Relaxed surfaces of Tb5SnTe5 (C2/m)

Miller indices refer to the conventional cell with roughly a = 13.8 Å, b = 6.2 Å, c = 8.7 Å, beta = 108.4°. A slab's termination, or an adsorbate's site, needn't be the most stable one. Unless it was free, the lattice is the bulk crystal's, which may come from another functional.

A (010) slab (3 Sn, 15 Tb and 15 Te atoms), relaxed in RPBE:
33
Lattice="8.8409 0 0 -4.4207 13.2926 0 0 0 21.648" pbc="T T F"
Te -2.21 6.646 7.179
Te 2.166 2.275 7.603
Te 6.67 2.289 7.602
Sn 2.21 6.646 7.587
Te -2.249 11.004 7.602
Te 2.254 11.017 7.603
Tb 0.019 4.511 7.833
Tb 4.383 4.484 7.83
Tb 0.038 8.809 7.83
Tb 4.401 8.782 7.833
Tb 0 0 7.874
Sn 0 0 10.824
Te 4.42 0 10.824
Tb 2.208 2.146 10.824
Tb 6.622 2.124 10.824
Te 4.466 4.432 10.824
Te -0.054 4.46 10.824
Tb 2.21 6.646 10.824
Te 4.475 8.832 10.824
Te -0.046 8.86 10.824
Tb 2.212 11.146 10.824
Tb -2.202 11.168 10.824
Tb 0 0 13.774
Tb 0.019 4.511 13.815
Tb 4.383 4.484 13.818
Tb 0.038 8.809 13.818
Tb 4.401 8.782 13.815
Te 2.166 2.275 14.045
Te 6.67 2.289 14.046
Te -2.249 11.004 14.046
Te 2.254 11.017 14.045
Sn 2.21 6.646 14.061
Te -2.21 6.646 14.469

A (010) slab with N added as an adsorbate (1 N, 3 Sn, 15 Tb and 15 Te atoms), relaxed in RPBE with the first 22 atoms held:
34
Lattice="8.8409 0 0 4.4202 13.2926 0 0 0 21.648" pbc="T T F"
Te 6.631 6.646 5.929
Sn 2.21 6.646 6.337
Te 2.166 2.275 6.353
Te 6.67 2.289 6.352
Te 6.591 11.004 6.352
Te 11.095 11.017 6.353
Tb 0 0 6.624
Tb 4.383 4.484 6.58
Tb 8.86 4.511 6.583
Tb 4.401 8.782 6.583
Tb 8.878 8.809 6.58
Sn 0 0 9.574
Te 4.42 0 9.574
Tb 2.208 2.146 9.574
Tb 6.622 2.124 9.574
Te 4.466 4.432 9.574
Te 8.786 4.46 9.574
Tb 2.21 6.646 9.574
Te 4.475 8.832 9.574
Te 8.795 8.86 9.574
Tb 11.053 11.146 9.574
Tb 6.639 11.168 9.574
Tb 8.714 0.063 12.539
Te 2.239 1.962 12.629
Tb 4.554 8.879 12.575
Tb 8.706 8.914 12.579
Te 11.088 11.001 12.745
Te 6.703 2.36 12.795
Tb 4.128 4.537 12.778
Tb 9.152 4.5 12.751
Te 6.6 11.148 12.807
Sn 11.038 7.006 12.865
Te 6.648 6.693 13.314
N 2.224 4.995 13.627

A (010) slab with N added as an adsorbate (1 N, 3 Sn, 15 Tb and 15 Te atoms), relaxed in RPBE with the first 22 atoms held:
34
Lattice="8.8409 0 0 4.4202 13.2926 0 0 0 21.648" pbc="T T F"
Te 6.631 6.646 5.929
Sn 2.21 6.646 6.337
Te 2.166 2.275 6.353
Te 6.67 2.289 6.352
Te 6.591 11.004 6.352
Te 11.095 11.017 6.353
Tb 0 0 6.624
Tb 4.383 4.484 6.58
Tb 8.86 4.511 6.583
Tb 4.401 8.782 6.583
Tb 8.878 8.809 6.58
Sn 0 0 9.574
Te 4.42 0 9.574
Tb 2.208 2.146 9.574
Tb 6.622 2.124 9.574
Te 4.466 4.432 9.574
Te 8.786 4.46 9.574
Tb 2.21 6.646 9.574
Te 4.475 8.832 9.574
Te 8.795 8.86 9.574
Tb 11.053 11.146 9.574
Tb 6.639 11.168 9.574
N 1.767 0.077 10.688
Tb 0.593 0.006 12.512
Tb 4.579 4.505 12.59
Tb 8.933 4.552 12.604
Tb 4.51 8.765 12.583
Tb 9.072 8.81 12.59
Te 6.833 2.287 12.727
Sn 2.345 6.643 12.753
Te 11.274 11.028 12.752
Te 6.765 10.817 13.017
Te 2.316 2.516 13.122
Te 6.761 6.655 13.328

A (010) slab with N added as an adsorbate (1 N, 3 Sn, 15 Tb and 15 Te atoms), relaxed in RPBE with the first 22 atoms held:
34
Lattice="8.8409 0 0 4.4202 13.2926 0 0 0 21.648" pbc="T T F"
Te 6.631 6.646 5.929
Sn 2.21 6.646 6.337
Te 2.166 2.275 6.353
Te 6.67 2.289 6.352
Te 6.591 11.004 6.352
Te 11.095 11.017 6.353
Tb 0 0 6.624
Tb 4.383 4.484 6.58
Tb 8.86 4.511 6.583
Tb 4.401 8.782 6.583
Tb 8.878 8.809 6.58
Sn 0 0 9.574
Te 4.42 0 9.574
Tb 2.208 2.146 9.574
Tb 6.622 2.124 9.574
Te 4.466 4.432 9.574
Te 8.786 4.46 9.574
Tb 2.21 6.646 9.574
Te 4.475 8.832 9.574
Te 8.795 8.86 9.574
Tb 11.053 11.146 9.574
Tb 6.639 11.168 9.574
N 3.068 6.635 11.682
Tb 8.665 0.021 12.523
Tb 8.569 4.459 12.593
Tb 3.971 4.836 12.574
Tb 4.01 8.48 12.561
Tb 8.565 8.909 12.603
Te 1.972 2.325 12.747
Te 6.462 2.267 12.746
Te 10.91 10.979 12.725
Te 6.302 10.946 12.751
Te 6.416 6.643 13.488
Sn 10.539 6.684 13.576

A (010) slab (3 Sn, 15 Tb and 15 Te atoms), relaxed in RPBE with the first 22 atoms held:
33
Lattice="8.8409 0 0 4.4202 13.2926 0 0 0 21.648" pbc="T T F"
Te 6.631 6.646 5.929
Sn 2.21 6.646 6.337
Te 2.166 2.275 6.353
Te 6.67 2.289 6.352
Te 6.591 11.004 6.352
Te 11.095 11.017 6.353
Tb 0 0 6.624
Tb 4.383 4.484 6.58
Tb 8.86 4.511 6.583
Tb 4.401 8.782 6.583
Tb 8.878 8.809 6.58
Sn 0 0 9.574
Te 4.42 0 9.574
Tb 2.208 2.146 9.574
Tb 6.622 2.124 9.574
Te 4.466 4.432 9.574
Te 8.786 4.46 9.574
Tb 2.21 6.646 9.574
Te 4.475 8.832 9.574
Te 8.795 8.86 9.574
Tb 11.053 11.146 9.574
Tb 6.639 11.168 9.574
Tb 8.838 0.005 12.527
Tb 4.378 4.488 12.568
Tb 8.858 4.517 12.565
Tb 4.403 8.787 12.566
Tb 8.88 8.816 12.568
Te 2.165 2.281 12.789
Te 6.671 2.292 12.799
Sn 11.05 6.652 12.796
Te 6.589 11.012 12.799
Te 11.094 11.022 12.79
Te 6.63 6.652 13.242

A (010) slab (4 Sn, 20 Tb and 20 Te atoms), relaxed in r2SCAN+rVV10:
44
Lattice="8.6749 0 0 -4.3395 13.0341 0 0 0 24.6118" pbc="T T F"
Te -2.17 6.517 7.295
Te 2.142 2.211 7.569
Te 6.532 2.225 7.562
Sn 2.168 6.517 7.571
Te -2.196 10.809 7.562
Te 2.194 10.823 7.569
Tb 4.306 4.393 7.849
Tb 0.03 8.641 7.849
Tb 0 0 7.89
Tb 0.018 4.415 7.871
Tb 4.317 8.619 7.871
Te 4.337 0 10.701
Tb 2.166 2.115 10.688
Tb 6.507 2.109 10.692
Tb 2.168 6.517 10.733
Tb -2.172 10.925 10.692
Tb 2.17 10.919 10.688
Sn 0 0 10.832
Te -0.046 4.368 10.839
Te 4.381 4.357 10.811
Te -0.046 8.677 10.811
Te 4.381 8.666 10.839
Te 2.214 2.149 13.773
Te 6.461 2.16 13.801
Sn 2.168 6.517 13.78
Te -2.126 10.874 13.801
Te 2.122 10.885 13.773
Tb 0 0 13.879
Tb 0.002 4.402 13.923
Tb 4.335 4.408 13.92
Te -2.17 6.517 13.911
Tb 0 8.626 13.92
Tb 4.333 8.632 13.923
Tb 2.15 2.102 16.74
Tb 2.168 6.517 16.721
Tb 2.186 10.932 16.74
Tb 6.537 2.124 16.763
Tb -2.202 10.91 16.763
Sn 0 0 17.041
Te 0.026 4.306 17.043
Te 4.309 8.728 17.043
Te 4.311 4.292 17.05
Te 0.024 8.743 17.05
Te 4.337 0 17.317

A (20-1) slab (2 Sn, 10 Tb and 10 Te atoms), relaxed in r2SCAN+rVV10 with the first 11 atoms held:
22
Lattice="6.1546 0 0 3.0773 9.2095 0 0 0 24.6661" pbc="T T F"
Tb 0 0 10.806
Sn 3.077 0 10.806
Tb 3.077 3.021 10.837
Te 6.155 3.091 10.835
Te 3.077 6.118 10.777
Tb 6.155 6.188 10.774
Tb 3.077 0.03 13.829
Te 6.155 0.023 13.891
Te 3.077 3.065 13.875
Tb 3.077 6.1 13.922
Te 6.155 6.107 13.86
Te 6.155 0.103 7.619
Te 3.077 3.022 7.675
Te 6.155 6.126 7.712
Tb 6.155 3.167 7.865
Tb 6.155 9.134 7.888
Tb 3.077 3.115 16.805
Tb 6.155 6.059 16.842
Tb 3.077 9.143 16.822
Sn 3.077 6.126 17.063
Te 6.155 9.191 17.062
Te 6.155 3.002 17.395

A (001) slab (4 Sn, 20 Tb and 20 Te atoms), relaxed in r2SCAN+rVV10:
44
Lattice="7.526 0 0 -2.4929 11.2331 0 0 0 31.843" pbc="T T F"
Te 2.455 2.261 7.625
Te 6.256 0.476 8.959
Te 1.209 6.271 8.954
Tb 0.185 3.269 9.093
Tb 2.417 9.034 9.355
Tb 3.697 1.739 10.206
Te 5.078 4.521 10.321
Te -0.065 10.099 10.441
Tb -1.133 7.234 10.696
Tb 7.467 0.024 11.807
Sn 1.28 2.797 11.803
Tb 2.544 5.603 11.764
Sn 3.826 8.398 11.82
Te 4.962 1.146 13.142
Tb 6.328 3.883 13.171
Tb 1.351 9.529 13.238
Te 0.094 6.697 13.369
Tb 2.468 2.26 14.534
Te 3.759 5.057 14.537
Tb 5.012 7.872 14.58
Te -1.246 10.673 14.564
Te -0.023 3.337 15.904
Te 2.557 9.016 15.939
Te 3.781 1.679 17.279
Tb 5.049 4.48 17.263
Te -1.225 7.295 17.306
Tb 0.066 10.092 17.309
Te 2.441 5.656 18.474
Tb 1.183 2.823 18.605
Tb 3.732 8.47 18.672
Te -2.427 11.206 18.701
Tb 5.086 1.096 20.036
Sn 6.235 3.955 20.023
Sn 1.254 9.555 20.04
Tb -0.01 6.75 20.079
Tb 3.667 5.119 21.147
Te 2.599 2.253 21.402
Te 4.983 7.832 21.522
Tb -1.163 10.614 21.637
Tb 0.117 3.319 22.488
Tb 2.35 9.084 22.75
Te 6.298 0.643 22.884
Te 1.325 6.082 22.889
Te 0.08 10.092 24.218
